Relaxed structures from a DFT study of these cases:
- C on O's site with added F near the interface of amorphous SiO2 on amorphous InGaZnO4 (model 2)
- C on O's site near the interface of amorphous SiO2 on amorphous InGaZnO4 (model 2)

They can include metastable forms and reference structures, such as a clean host or a free molecule. Learned potentials proposed many of the starting structures, and made any amorphous part.

A periodic cell (CGa20In20O149Si35Zn20, charge -1, net moment 1 μB), relaxed in HSE06:
245
Lattice="11 0 0 0 11 0 0 0 26.7144" pbc="T T T"
O 6.95 1.401 0.123
In 8.348 5.689 0.059
In 10.998 9.042 0.076
O 3.532 9.058 0.113
Zn 9.011 1.144 0.206
O 7.221 3.896 0.528
Zn 10.704 3.509 0.628
O 6.72 6.873 0.718
O 6.827 9.444 0.902
Zn 5.891 0.107 0.967
O 9.75 10.553 0.981
Ga 2.55 10.528 1.097
Zn 2.684 7.568 1.224
O 9.777 7.862 1.336
O 9.487 2.388 1.734
Zn 2.334 2.573 1.746
O 3.988 6.262 1.697
O 4.234 0.015 1.794
O 1.469 9.176 1.796
O 0.978 4.059 2.034
O 9.059 5.328 2.043
O 1.636 0.855 2.137
Zn 10.721 6.548 2.334
In 8.515 9.244 2.279
Zn 10.551 0.756 2.436
In 7.904 3.424 2.603
In 5.748 6.665 2.584
O 3.546 3.363 2.938
O 1.517 6.834 2.914
In 2.873 5.272 3.206
O 6.6 2.024 3.388
O 7.48 7.649 3.429
Ga 4.567 10.271 3.482
O 8.924 10.844 3.532
O 6.762 5.081 3.623
Ga 1.647 8.583 3.628
O 3.543 8.765 3.708
Ga 8.503 5.98 3.798
O 6.365 10.21 3.76
In 0.098 3.626 3.859
Zn 4.802 2.418 4.025
Zn 1.914 0.805 4.248
O 0.171 1.642 4.213
O 9.157 4.058 4.355
O 4.45 6.284 4.402
O 10.092 6.716 4.361
O 3.861 0.637 4.491
Ga 7.348 0.69 4.46
O 0.925 10.007 4.591
Zn 10.066 0.118 5.146
O 1.575 4.649 5.063
Zn 6.889 8.698 5.108
Ga 5.731 5.169 5.316
Ga 3.727 7.737 5.456
O 1.795 7.787 5.523
O 4.545 3.691 5.586
O 8.63 1.387 5.659
O 5.025 9.04 5.966
In 0.204 6.369 6.108
O 6.644 6.769 6.074
O 8.319 9.6 6.073
O 6.172 0.986 6.231
Ga 2.766 3.63 6.152
O 2.4 1.809 6.281
In 9.05 3.291 6.43
O 7.036 4.246 6.363
Ga 1.097 9.481 6.441
In 4.302 0.103 6.524
O -0.001 10.973 6.886
O 9.508 5.341 6.967
O 4.001 6.675 7.01
Zn 7.867 0.447 7.313
Zn 6.174 2.728 7.257
O 10.965 3.033 7.282
Ga 7.737 5.835 7.256
O 2.693 9.895 7.25
Ga 0.916 1.46 7.391
O 10.851 8.354 7.424
Zn 5.585 7.756 7.49
Ga 9.032 8.878 7.566
O 2.726 4.139 7.927
O 8.054 2.334 8.143
O 1.093 6.164 8.059
O 8.224 7.418 8.31
Ga 2.974 6.056 8.367
O 4.443 0.61 8.595
Zn 0.597 4.303 8.616
O 8.328 10.139 8.772
Zn 3.301 2.502 8.947
O 5.37 3.095 8.957
O 7.021 5.397 8.958
O 1.668 1.344 9.065
O 5.395 8.735 9.058
Ga 0.614 7.799 9.195
In 3.531 9.725 9.166
O 2.531 7.76 9.524
O 4.129 5.788 9.82
Ga 8.579 6.162 9.787
Ga 8.604 2.72 9.856
Ga 5.606 4.666 9.898
Zn 9.765 10.578 10.042
O 9.94 1.485 10.112
O 0.378 9.486 10.103
O 10.31 6.938 10.182
O 9.169 4.433 10.304
In 6.969 8.963 10.334
In 5.319 1.383 10.393
Ga 0.666 2.002 10.496
C 1.073 3.901 10.56
O 3.795 2.696 10.892
O 3.417 10.564 11.041
O 7.329 2.098 11.103
Ga 3.699 7.078 11.17
O 7.868 7.174 11.181
Zn 10.783 5.224 11.287
O 6.032 10.638 11.307
O 8.66 9.752 11.537
Ga 2.682 3.918 11.668
O 5.986 4.769 11.702
In 1.513 10.115 11.734
O 5.296 7.882 11.887
O 0.868 1.087 12.093
O 3.062 5.691 12.302
In 9.622 8.006 12.276
O 2.682 8.27 12.266
In 7.555 0.381 12.483
Zn 6.975 3.402 12.644
In 4.352 9.669 12.728
In 6.71 6.406 12.787
O 10.779 6.378 12.792
Zn 1.475 7.052 13.201
O 0.282 9.093 13.31
O 2.596 3.422 13.448
O 6.222 1.864 13.532
O 8.014 4.721 13.66
O 10.245 3.306 13.754
O 2.431 10.484 13.798
O 8.877 0.568 13.935
In 0.916 2.153 13.87
O 8.159 7.605 13.863
O 5.591 10.492 14.138
In 3.485 5.07 14.274
O 5.289 6.235 14.422
Si 1.125 9.873 14.489
Si 9.137 4.034 14.642
Si 5.626 0.985 14.759
O 0.147 0.058 15.036
O 2.184 6.5 15.088
O 4.178 1.535 15.237
Si 9.516 10.919 15.22
Si 8.159 8.075 15.411
O 9.046 9.405 15.489
O 8.23 3.03 15.566
O 4.026 8.242 15.635
O 1.66 2.434 15.725
Si 5.301 7.247 15.713
O 1.438 8.912 15.747
O 9.857 4.973 15.793
O 6.586 8.182 15.816
Si 2.521 7.769 16.048
O 6.584 1.065 16.077
Si 3.176 2.405 16.125
O 3.893 3.982 16.162
Si 7.95 1.798 16.546
O 9.174 0.75 16.554
O 8.74 7.122 16.558
O 5.098 6.227 16.959
Si 9.395 5.77 17.113
Si 4.674 4.745 17.421
O 2.538 7.507 17.628
O 3.195 1.955 17.668
O 5.948 3.908 17.853
O 8.33 4.95 18.009
O 7.894 2.31 18.081
O 10.565 6.193 18.155
O 0.776 0.783 18.406
Si 7.401 3.761 18.551
O 3.669 4.826 18.658
Si 2.046 1.772 18.775
Si 2.582 7.914 19.186
O 9.897 9.777 19.25
O 1.423 3.18 19.261
O 3 9.45 19.436
Si 10.881 0.054 19.553
Si 10.868 6.549 19.707
O 1.145 7.527 19.787
O 2.916 1.075 19.956
O 3.66 7.047 20
Si 3.811 5.458 20.146
O 7.327 3.81 20.157
O 9.949 1.135 20.339
O 9.711 7.433 20.438
O 0.139 5.145 20.491
Si 2.58 10.6 20.505
Si 1.275 3.994 20.65
Si 9.317 8.995 20.591
O 0.984 10.512 20.621
O 5.259 5.259 20.756
O 7.727 9.059 20.949
O 2.663 4.75 21.023
Si 6.481 4.437 21.38
Si 9.419 0.594 21.779
O 1.004 2.876 21.784
O 9.844 9.985 21.821
O 7.8 0.541 21.888
O 3.228 10.46 21.947
O 7.361 5.455 22.235
Si 7.279 10.014 22.212
O 5.844 3.25 22.262
O 5.689 9.883 22.301
O 10.057 1.525 22.924
Si 4.426 10.595 22.996
Si 0.476 2.273 23.176
O 4.87 1.094 23.372
O 9.631 4.991 23.397
O 8.813 7.395 23.357
Si 8.267 5.87 23.502
Si 5.291 2.621 23.616
O 7.877 9.727 23.698
O 1.389 1.225 24.023
O 3.939 3.351 24.179
O 0.478 3.487 24.221
O 0.947 6.004 24.282
O 3.919 9.886 24.339
Si 8.887 8.649 24.38
Si 10.782 4.897 24.5
O 6.444 2.801 24.748
O 3.235 7.34 24.785
O 10.322 9.142 24.846
O 7.544 5.614 24.889
Si 2.069 6.38 25.384
Si 4.019 8.647 25.357
O 5.599 8.312 25.454
Si 1.205 1.279 25.65
Si 3.455 3.522 25.709
O 8.174 8.159 25.776
O 2.773 4.968 25.901
O 10.221 4.904 26.037
O 10.784 1.836 26.173
O 2.366 2.381 26.243
O 1.546 10.825 26.253
Si 6.346 2.863 26.369
Si 6.761 8.223 26.542
O 1.324 7.156 26.58
O 4.748 3.158 26.654

A periodic cell (CGa20In20O149Si35Zn20, charge -2), relaxed in HSE06:
245
Lattice="11 0 0 0 11 0 0 0 26.7144" pbc="T T T"
O 6.949 1.397 0.124
In 8.339 5.692 0.068
In 0.001 9.049 0.094
O 3.521 9.068 0.115
Zn 9.01 1.145 0.216
O 7.221 3.895 0.521
Zn 10.696 3.515 0.643
O 6.711 6.882 0.719
O 6.84 9.456 0.911
Zn 5.916 0.128 1.041
O 9.753 10.558 0.988
Ga 2.548 10.54 1.115
Zn 2.682 7.577 1.242
O 9.776 7.868 1.344
O 9.476 2.389 1.729
O 3.994 6.275 1.699
O 4.234 0.014 1.81
Zn 2.321 2.582 1.777
O 1.463 9.186 1.804
O 0.966 4.061 2.043
O 9.055 5.331 2.041
O 1.634 0.864 2.145
Zn 10.721 6.551 2.346
In 8.52 9.251 2.303
Zn 10.55 0.766 2.453
In 7.906 3.429 2.617
In 5.75 6.676 2.598
O 3.579 3.388 2.897
O 1.523 6.844 2.903
In 2.886 5.284 3.223
O 6.6 2.014 3.37
O 7.489 7.652 3.434
Ga 4.566 10.273 3.506
O 8.928 10.86 3.54
O 6.765 5.086 3.623
Ga 1.64 8.589 3.646
O 3.537 8.771 3.707
O 6.372 10.221 3.743
Ga 8.508 5.977 3.815
In 0.104 3.649 3.889
Zn 4.803 2.426 4.012
O 0.165 1.659 4.206
Zn 1.909 0.823 4.306
O 9.154 4.069 4.359
O 4.458 6.301 4.404
O 10.105 6.71 4.359
O 3.867 0.649 4.501
Ga 7.343 0.702 4.485
O 0.919 10.021 4.601
O 1.606 4.656 5.038
Zn 6.892 8.705 5.116
Zn 10.063 0.138 5.165
Ga 5.734 5.177 5.325
O 1.791 7.795 5.512
Ga 3.723 7.755 5.466
O 4.548 3.697 5.552
O 8.637 1.419 5.666
O 5.033 9.059 5.95
Ga 2.777 3.633 6.149
In 0.191 6.397 6.144
O 6.643 6.78 6.073
O 8.33 9.61 6.059
O 6.185 0.994 6.221
O 2.384 1.817 6.262
O 7.034 4.259 6.368
In 4.307 0.116 6.541
In 9.072 3.321 6.466
Ga 1.085 9.504 6.46
O 0.008 0.01 6.896
O 9.485 5.38 6.957
O 4.003 6.701 7.01
O 2.701 9.882 7.236
Zn 7.885 0.479 7.329
Zn 6.181 2.742 7.267
O 0.003 3.101 7.285
Ga 7.721 5.856 7.286
Ga 0.916 1.505 7.427
O 10.835 8.36 7.399
Zn 5.587 7.772 7.495
Ga 9.017 8.875 7.564
O 2.781 4.171 7.896
O 8.06 2.361 8.15
O 1.097 6.187 8.064
O 8.186 7.442 8.329
Ga 2.983 6.066 8.373
O 4.461 0.575 8.595
Zn 0.689 4.314 8.745
O 8.333 10.157 8.756
Zn 3.256 2.587 9.032
O 5.36 3.089 8.951
O 7.043 5.384 8.975
O 1.673 1.369 9.088
O 5.387 8.736 9.066
Ga 0.604 7.78 9.217
In 3.514 9.723 9.172
O 2.541 7.754 9.529
O 4.158 5.802 9.811
Ga 8.611 6.138 9.844
Ga 8.589 2.723 9.882
Ga 5.613 4.652 9.906
O 0.437 9.523 10.025
Zn 9.798 10.573 10.022
O 9.923 1.478 10.089
O 10.252 7.042 10.207
In 6.995 8.967 10.302
In 5.297 1.347 10.4
Ga 0.629 2.057 10.533
O 9.035 4.416 10.472
C 1.005 3.924 10.645
O 3.857 2.71 10.931
O 3.423 10.569 11.05
O 7.309 2.067 11.105
Ga 3.683 7.084 11.158
O 7.821 7.179 11.18
O 6.041 10.607 11.319
O 8.685 9.748 11.511
Ga 2.648 3.939 11.598
O 5.959 4.766 11.719
Zn 10.647 4.797 11.735
In 1.503 10.108 11.717
O 5.255 7.873 11.919
O 0.811 1.045 12.1
In 9.623 7.963 12.229
O 3.047 5.708 12.295
O 2.635 8.264 12.25
In 7.581 0.366 12.462
Zn 6.949 3.391 12.628
In 4.333 9.657 12.738
In 6.679 6.415 12.778
O 10.705 6.344 12.877
Zn 1.45 6.967 13.117
O 0.245 9.105 13.272
O 2.633 3.411 13.412
O 6.235 1.844 13.539
O 10.259 3.387 13.696
O 7.987 4.711 13.677
In 0.941 2.185 13.802
O 2.422 10.46 13.802
O 8.87 0.575 13.949
O 8.123 7.605 13.853
In 3.502 5.055 14.232
O 5.566 10.474 14.162
O 5.295 6.21 14.441
Si 1.101 9.844 14.461
Si 9.13 4.043 14.634
Si 5.623 0.972 14.757
O 0.141 0.023 15.053
O 2.183 6.449 15.076
O 4.175 1.53 15.233
Si 9.515 10.901 15.22
Si 8.135 8.066 15.396
O 9.019 9.395 15.487
O 8.276 2.994 15.553
O 4.006 8.216 15.634
O 1.639 2.432 15.684
Si 5.287 7.231 15.72
O 1.406 8.86 15.71
O 9.851 4.959 15.803
O 6.568 8.168 15.836
Si 2.496 7.729 16.015
O 6.577 1.069 16.084
Si 3.155 2.403 16.093
O 3.878 3.973 16.156
Si 7.957 1.778 16.539
O 8.729 7.115 16.546
O 9.166 0.716 16.568
O 5.085 6.216 16.976
Si 9.379 5.769 17.107
Si 4.66 4.727 17.41
O 3.159 1.949 17.64
O 2.505 7.488 17.609
O 5.936 3.889 17.843
O 8.309 4.955 18.007
O 7.901 2.311 18.073
O 10.544 6.188 18.161
O 0.756 0.778 18.4
Si 7.39 3.754 18.539
O 3.667 4.796 18.661
Si 2.03 1.765 18.758
Si 2.568 7.899 19.159
O 1.41 3.17 19.261
O 9.884 9.769 19.256
O 2.987 9.436 19.418
Si 10.87 0.047 19.549
Si 10.859 6.542 19.707
O 1.137 7.518 19.785
O 2.908 1.063 19.932
O 3.649 7.035 19.976
O 7.311 3.805 20.149
Si 3.805 5.448 20.137
O 9.943 1.129 20.342
O 9.707 7.427 20.449
O 0.133 5.138 20.491
Si 2.575 10.588 20.485
Si 1.269 3.987 20.647
Si 9.313 8.989 20.6
O 0.979 10.503 20.612
O 5.251 5.263 20.763
O 2.656 4.744 21.019
O 7.724 9.053 20.962
Si 6.475 4.435 21.376
Si 9.417 0.591 21.782
O 1.001 2.87 21.784
O 9.844 9.982 21.827
O 7.798 0.537 21.891
O 3.234 10.452 21.924
O 7.364 5.447 22.232
Si 7.278 10.012 22.224
O 5.839 3.249 22.261
O 5.689 9.88 22.311
O 10.053 1.525 22.925
Si 4.417 10.592 22.99
Si 0.472 2.273 23.18
O 4.856 1.095 23.358
O 9.637 5.003 23.396
O 8.801 7.399 23.358
Si 8.265 5.869 23.503
Si 5.286 2.618 23.616
O 7.882 9.733 23.707
O 1.383 1.224 24.026
O 3.937 3.352 24.179
O 0.475 3.492 24.215
O 0.954 6.006 24.288
O 3.902 9.883 24.328
Si 8.886 8.647 24.39
Si 10.784 4.904 24.505
O 6.442 2.788 24.744
O 3.243 7.341 24.792
O 7.543 5.609 24.888
O 10.323 9.131 24.855
Si 2.075 6.383 25.394
Si 4.016 8.657 25.365
O 5.6 8.339 25.462
Si 1.203 1.283 25.658
Si 3.455 3.521 25.713
O 8.168 8.156 25.78
O 2.778 4.97 25.903
O 10.216 4.908 26.036
O 10.78 1.844 26.169
O 2.363 2.385 26.237
O 1.546 10.831 26.26
Si 6.348 2.857 26.369
O 4.75 3.154 26.649
O 1.328 7.161 26.584
Si 6.76 8.238 26.554

A periodic cell (Ga20In20O150Si35Zn20), relaxed in r2SCAN:
245
Lattice="11 0 0 0 11 0 0 0 26.7144" pbc="T T T"
O 1.355 7.042 0.001
In 10.996 9.105 0.006
Zn 8.966 1.134 0.219
O 6.995 1.526 0.216
In 8.357 5.955 0.174
Zn 10.613 3.465 0.573
O 7.19 4.066 0.6
O 6.605 7.105 0.681
O 6.786 9.67 0.935
O 9.755 10.545 0.996
Ga 2.522 10.612 1.046
O 9.743 7.727 1.086
Zn 2.832 7.767 1.136
Zn 6.04 0.428 1.478
Zn 0.025 6.287 1.598
Zn 2.278 2.637 1.73
O 3.889 6.354 1.737
O 9.481 2.39 1.785
O 1.503 9.163 1.754
O 4.198 10.995 1.809
O 0.91 4.169 1.926
O 1.561 0.9 2.088
O 9.137 5.373 2.119
In 8.512 9.196 2.185
Zn 10.466 0.739 2.49
In 7.861 3.445 2.617
In 5.712 6.704 2.585
O 3.433 3.4 3.003
O 1.169 6.762 3.093
O 6.503 1.884 3.206
In 2.767 5.357 3.242
O 7.513 7.673 3.364
Ga 4.448 10.202 3.478
O 8.864 10.781 3.54
O 6.745 5.096 3.606
Ga 1.538 8.511 3.599
O 3.435 8.696 3.75
In 0.053 3.598 3.776
Ga 8.526 6.024 3.786
O 6.257 10.183 3.778
Zn 4.728 2.389 4.005
Zn 1.841 0.703 4.136
O 0.161 1.611 4.265
O 9.143 4.031 4.398
O 3.745 0.612 4.472
Ga 7.274 0.655 4.47
O 4.391 6.25 4.452
O 0.828 9.923 4.582
O 1.502 4.622 5.099
Zn 6.871 8.678 5.082
Zn 10.021 0.056 5.168
Ga 5.748 5.167 5.327
O 9.35 6.681 5.306
Ga 3.68 7.69 5.537
O 8.591 1.329 5.649
O 4.609 3.635 5.624
O 1.749 7.703 5.615
O 6.604 6.806 6.005
O 4.99 8.991 6.005
Ga 2.769 3.643 6.112
O 6.116 1.021 6.162
O 8.197 9.606 6.197
In 0.257 6.233 6.258
O 7.135 4.351 6.402
In 4.287 0.015 6.467
O 2.499 1.805 6.498
In 9.064 3.18 6.484
Ga 1.049 9.388 6.461
Ga 8.151 6.005 6.758
O 10.979 10.899 6.91
O 3.995 6.656 7.135
Zn 6.122 2.81 7.239
Zn 7.756 0.369 7.323
O 2.642 9.847 7.268
O 9.687 5.096 7.369
Ga 0.908 1.356 7.473
Zn 5.672 7.67 7.506
O 10.811 8.259 7.482
O 10.858 2.818 7.568
Ga 8.997 8.797 7.62
O 2.691 4.119 7.889
O 7.926 2.248 8.155
O 8.162 7.221 8.247
O 1.073 6.082 8.334
Zn 3.38 2.293 8.403
Ga 2.961 5.909 8.413
O 4.532 0.441 8.559
Zn 0.1 4.32 8.802
O 5.11 3.042 8.932
O 8.324 10.031 8.871
O 1.799 1.289 9.109
O 5.402 8.531 9.14
In 3.576 9.602 9.136
Ga 0.587 7.755 9.255
O 7.228 4.884 9.402
O 2.595 7.689 9.691
Ga 8.211 3.059 9.794
Ga 8.663 6.079 9.772
O 4.006 5.453 10.048
O 0.376 9.519 10.02
Ga 5.685 4.355 10.214
Zn 9.721 10.567 10.152
O 9.56 4.359 10.257
O 10.24 7.044 10.278
In 5.132 1.304 10.403
In 6.982 8.932 10.377
O 9.218 1.496 10.545
Ga 1.664 1.965 10.767
O 1.151 3.813 10.773
O 6.698 2.782 10.96
O 3.43 10.542 11.044
Ga 2.921 4.299 11.148
O 3.45 2.528 11.159
Ga 3.652 7.13 11.248
O 7.844 7.053 11.21
O 6.064 10.67 11.342
O 8.672 9.65 11.66
In 1.53 9.894 11.684
O 0.788 0.887 11.917
Zn 10.653 4.661 11.9
O 8.894 1.617 11.974
O 5.257 7.889 11.959
O 5.55 4.809 12.282
In 9.688 7.882 12.267
O 2.861 5.661 12.363
O 2.648 8.209 12.444
In 7.513 0.109 12.739
Zn 6.899 3.424 12.834
In 4.344 9.689 12.824
O 10.795 6.257 12.929
In 6.759 6.482 12.884
O 0.252 9.203 13.328
In 10.523 1.481 13.362
Zn 1.5 6.857 13.403
O 6.417 1.809 13.693
O 10.386 3.486 13.69
O 8.055 4.695 13.818
O 2.523 10.489 13.809
O 8.262 7.629 13.981
In 3.964 5.122 14.072
O 8.986 0.279 14.238
O 5.771 10.462 14.188
O 2.904 3.375 14.341
Si 1.231 9.849 14.492
O 5.505 6.47 14.575
Si 9.257 4.077 14.736
Si 5.781 0.936 14.908
O 2.519 6.448 15.101
O 0.274 0.026 15.186
O 4.345 1.429 15.442
O 8.62 2.845 15.619
Si 8.265 7.983 15.563
Si 9.693 10.683 15.57
Si 3.473 2.76 15.702
O 1.505 8.794 15.678
O 4.141 8.41 15.751
O 9.366 9.144 15.819
O 10.048 4.974 15.853
Si 5.449 7.463 15.873
O 6.742 8.406 15.961
Si 2.672 7.748 16.062
O 6.767 1.024 16.195
O 4.494 4.029 16.168
Si 8.132 1.728 16.691
O 8.564 6.839 16.653
O 9.261 0.572 16.823
O 2.421 2.44 16.88
O 5.265 6.432 17.108
Si 9.597 5.74 17.217
Si 5.01 4.879 17.469
O 2.611 7.514 17.646
O 6.369 4.241 17.975
O 10.759 6.444 18.102
O 0.618 0.965 18.152
O 7.993 2.292 18.188
Si 1.903 1.97 18.332
O 8.887 4.755 18.274
O 3.884 4.771 18.606
Si 7.703 3.775 18.738
O 3.056 1.148 19.154
O 1.415 3.263 19.17
Si 2.739 7.965 19.192
O 10.017 9.875 19.187
Si 10.921 0.225 19.422
O 3.194 9.501 19.391
Si 0.022 6.694 19.7
O 3.815 7.039 19.947
O 1.308 7.654 19.859
Si 3.943 5.442 20.091
Si 2.771 10.877 20.148
O 9.99 1.278 20.244
O 7.53 3.785 20.334
O 0.237 5.253 20.434
O 9.844 7.552 20.424
O 1.178 10.829 20.382
Si 9.441 9.116 20.546
Si 1.333 4.057 20.577
O 5.37 5.198 20.735
O 2.752 4.76 20.928
O 7.845 9.155 20.878
Si 6.549 4.405 21.47
O 3.475 0.07 21.581
O 7.841 0.643 21.743
Si 9.463 0.726 21.684
O 1.059 2.968 21.742
O 9.986 10.143 21.735
O 5.723 9.955 22.138
Si 7.315 10.123 22.097
O 5.87 3.199 22.298
O 7.304 5.47 22.381
O 10.053 1.673 22.843
Si 4.463 10.71 22.81
Si 0.488 2.377 23.13
O 8.724 7.501 23.362
O 5.031 1.037 23.542
O 9.617 5.107 23.46
Si 8.241 5.968 23.593
O 7.922 9.893 23.586
Si 5.359 2.607 23.692
O 3.734 9.787 23.925
O 1.361 1.292 23.983
O 3.957 3.288 24.204
O 0.472 3.566 24.209
O 0.952 6.071 24.343
Si 8.838 8.785 24.347
Si 10.775 4.971 24.547
O 6.494 2.922 24.814
O 3.238 7.342 24.835
O 10.316 9.197 24.782
O 7.567 5.762 25.013
Si 3.948 8.773 25.176
Si 2.104 6.353 25.439
O 5.546 8.605 25.379
Si 1.138 1.316 25.607
Si 3.465 3.483 25.729
O 8.078 8.441 25.753
O 2.802 4.94 25.906
O 10.695 1.855 26.113
O 10.236 4.982 26.102
O 2.327 2.373 26.244
O 1.44 10.858 26.222
Si 6.376 2.973 26.438
Si 6.664 8.493 26.527
O 3.406 9.229 26.623
O 4.745 3.159 26.705

A periodic cell (CFGa20In20O149Si35Zn20, charge +3), relaxed in r2SCAN:
246
Lattice="11 0 0 0 11 0 0 0 26.7144" pbc="T T T"
In 8.325 5.693 0.024
O 1.304 6.972 0.043
In 10.98 9.098 0.042
Zn 8.971 1.136 0.206
O 6.971 1.39 0.195
O 3.573 9.093 0.161
Zn 10.69 3.426 0.535
O 7.228 3.897 0.557
O 6.707 6.864 0.714
Zn 5.861 0.076 0.949
O 6.81 9.431 0.905
O 9.725 10.56 0.99
Ga 2.546 10.541 1.078
Zn 2.748 7.644 1.24
O 9.853 7.828 1.302
Zn 2.346 2.61 1.641
Zn 0.016 6.306 1.637
O 3.957 6.277 1.727
O 4.206 0.079 1.811
O 9.544 2.406 1.805
O 1.484 9.166 1.798
O 0.976 4.17 1.887
O 9.132 5.36 2.043
O 1.582 0.892 2.081
In 8.553 9.201 2.229
Zn 10.529 0.735 2.424
In 7.928 3.49 2.608
In 5.755 6.686 2.57
O 1.334 6.772 3.032
O 3.377 3.328 3.06
In 2.834 5.316 3.218
O 6.611 2.076 3.413
O 7.473 7.702 3.402
Ga 4.522 10.265 3.469
O 8.948 10.805 3.543
O 6.823 5.135 3.622
Ga 1.546 8.537 3.613
In 0.113 3.607 3.69
Ga 8.627 6.109 3.731
O 3.478 8.761 3.734
O 6.322 10.229 3.768
Zn 4.789 2.412 3.957
Zn 1.905 0.752 4.078
O 0.234 1.669 4.291
Ga 7.383 0.675 4.361
O 9.251 4.112 4.379
O 4.447 6.28 4.441
O 3.796 0.65 4.478
O 0.883 9.993 4.591
O 9.764 6.962 4.844
Zn 10.127 0.144 5.136
O 1.536 4.647 5.078
Zn 6.888 8.707 5.06
Ga 5.8 5.187 5.271
Ga 3.708 7.746 5.46
O 8.615 1.324 5.636
O 4.634 3.677 5.603
O 1.779 7.788 5.593
O 5.016 9.05 5.975
Ga 2.802 3.676 6.086
In 0.246 6.329 6.09
O 6.652 6.759 6.129
O 8.191 9.615 6.183
O 6.136 0.986 6.27
In 9.132 3.204 6.339
O 7.13 4.262 6.36
Ga 1.077 9.474 6.443
In 4.265 0.105 6.488
O 2.604 1.856 6.565
O 0.033 10.996 6.927
Zn 6.111 2.763 7.059
O 3.963 6.768 7.091
O 9.633 5.207 7.187
Ga 7.87 5.808 7.173
Zn 7.816 0.374 7.265
O 2.659 9.938 7.296
O 10.949 2.933 7.408
Ga 0.985 1.438 7.487
Zn 5.605 7.797 7.455
O 10.83 8.363 7.476
Ga 8.996 8.796 7.559
O 2.756 4.218 7.85
O 8.086 2.281 8.105
O 1.046 6.166 8.239
O 8.186 7.296 8.326
Ga 2.941 6.008 8.366
Zn 3.422 2.508 8.531
Zn 0.12 4.448 8.555
O 4.477 0.573 8.652
O 5.348 3.167 8.872
O 8.291 10.033 8.851
O 5.361 8.609 9.128
O 1.756 1.565 9.173
O 7.313 5.022 9.15
Ga 0.647 7.844 9.194
In 3.554 9.681 9.154
Ga 8.209 3.324 9.564
O 2.567 7.787 9.634
Ga 8.793 6.249 9.809
Ga 5.618 4.707 9.897
O 4.037 5.669 9.913
O 0.54 9.661 9.966
O 9.647 4.493 10.095
Zn 9.73 10.17 10.076
In 5.609 1.448 10.18
O 10.241 7.342 10.268
O 9.959 1.329 10.431
In 6.918 8.913 10.408
Ga 2.381 1.298 10.83
F 1.382 4.189 10.79
O 7.376 2.387 10.945
O 3.75 2.538 10.892
C 10.429 2.108 11.129
O 3.228 10.623 11.073
O 7.797 7.029 11.183
Ga 3.682 7.142 11.171
O 6.009 10.705 11.276
Ga 3.079 4.104 11.628
O 8.619 9.645 11.652
O 5.76 4.697 11.755
In 1.36 9.845 11.828
Zn 10.553 4.512 11.918
O 5.273 7.958 11.92
O 1.039 1.065 12.079
O 3.109 5.785 12.38
In 9.571 7.819 12.363
O 2.662 8.257 12.354
Zn 6.965 3.388 12.63
In 7.423 0.177 12.694
O 10.813 6.211 12.749
In 6.618 6.363 12.81
In 4.258 9.656 12.899
O 2.655 3.43 13.308
Zn 1.463 6.924 13.262
O 8.127 4.735 13.436
O 0.239 8.979 13.427
O 6.186 1.887 13.482
O 9.022 0.752 13.743
O 10.389 3.49 13.67
O 2.41 10.433 13.844
In 1.004 2.149 13.871
O 8.106 7.517 13.888
O 5.678 10.548 14.133
In 3.444 5.025 14.389
O 5.277 6.189 14.453
Si 9.177 4.146 14.576
Si 1.108 9.826 14.578
Si 5.611 1.076 14.777
O 0.157 0.086 14.983
Si 9.505 0.032 15.091
O 2.133 6.475 15.143
O 4.122 1.521 15.21
O 8.864 9.563 15.223
O 8.278 3.077 15.395
Si 8.126 8.142 15.394
O 3.993 8.219 15.577
O 1.68 2.592 15.688
O 9.796 5.122 15.721
Si 5.28 7.231 15.737
O 6.559 8.181 15.816
O 1.413 8.901 15.844
O 6.588 1.224 16.057
Si 2.509 7.746 16.116
Si 3.172 2.408 16.176
O 3.927 3.953 16.202
O 9.174 0.835 16.433
Si 7.993 1.927 16.494
O 8.88 7.342 16.548
O 5.072 6.228 16.983
Si 9.387 5.909 17.096
Si 4.669 4.747 17.491
O 3.134 1.88 17.67
O 2.603 7.496 17.679
O 5.943 3.899 17.892
O 8.215 5.136 17.895
O 8.035 2.487 17.992
O 10.572 6.191 18.149
O 0.725 0.76 18.415
Si 7.433 3.878 18.541
O 3.623 4.816 18.68
Si 1.992 1.74 18.813
O 1.394 3.171 19.253
Si 2.595 7.9 19.259
O 9.85 9.753 19.261
O 3.007 9.437 19.496
Si 10.836 0.026 19.581
Si 10.855 6.541 19.725
O 1.135 7.515 19.798
O 2.876 1.067 19.988
O 7.413 3.879 20.14
O 3.657 7.012 20.069
Si 3.784 5.417 20.196
O 9.907 1.116 20.362
O 9.68 7.406 20.439
O 0.106 5.127 20.489
Si 9.274 8.968 20.611
O 0.95 10.482 20.637
Si 2.548 10.59 20.553
Si 1.235 3.97 20.657
O 5.247 5.163 20.742
O 7.683 9.016 20.97
O 2.627 4.709 21.056
Si 6.517 4.429 21.381
Si 9.364 0.571 21.802
O 0.943 2.847 21.781
O 9.803 9.961 21.843
O 7.742 0.51 21.899
O 3.176 10.487 22.007
O 7.356 5.498 22.216
Si 7.221 9.98 22.223
O 5.948 3.215 22.278
O 5.631 9.824 22.318
O 10.001 1.502 22.957
Si 4.403 10.584 23.022
Si 0.427 2.245 23.175
O 4.915 1.064 23.401
O 9.622 4.973 23.401
O 8.848 7.391 23.366
Si 8.265 5.877 23.488
Si 5.354 2.589 23.621
O 7.823 9.704 23.719
O 1.361 1.189 24.006
O 3.988 3.321 24.181
O 0.461 3.455 24.245
O 0.941 5.99 24.354
Si 8.878 8.656 24.372
O 3.877 9.889 24.378
Si 10.772 4.876 24.499
O 6.479 2.775 24.789
O 10.312 9.187 24.827
O 7.515 5.61 24.868
O 3.171 7.338 24.924
O 5.587 8.293 25.444
Si 4.011 8.652 25.381
Si 2.062 6.295 25.474
Si 1.185 1.224 25.622
Si 3.48 3.454 25.7
O 8.187 8.145 25.79
O 2.785 4.888 25.941
O 10.215 4.898 26.059
O 10.758 1.768 26.176
O 2.367 2.311 26.237
O 1.516 10.765 26.242
Si 6.357 2.843 26.401
Si 6.756 8.218 26.525
O 4.746 3.095 26.697
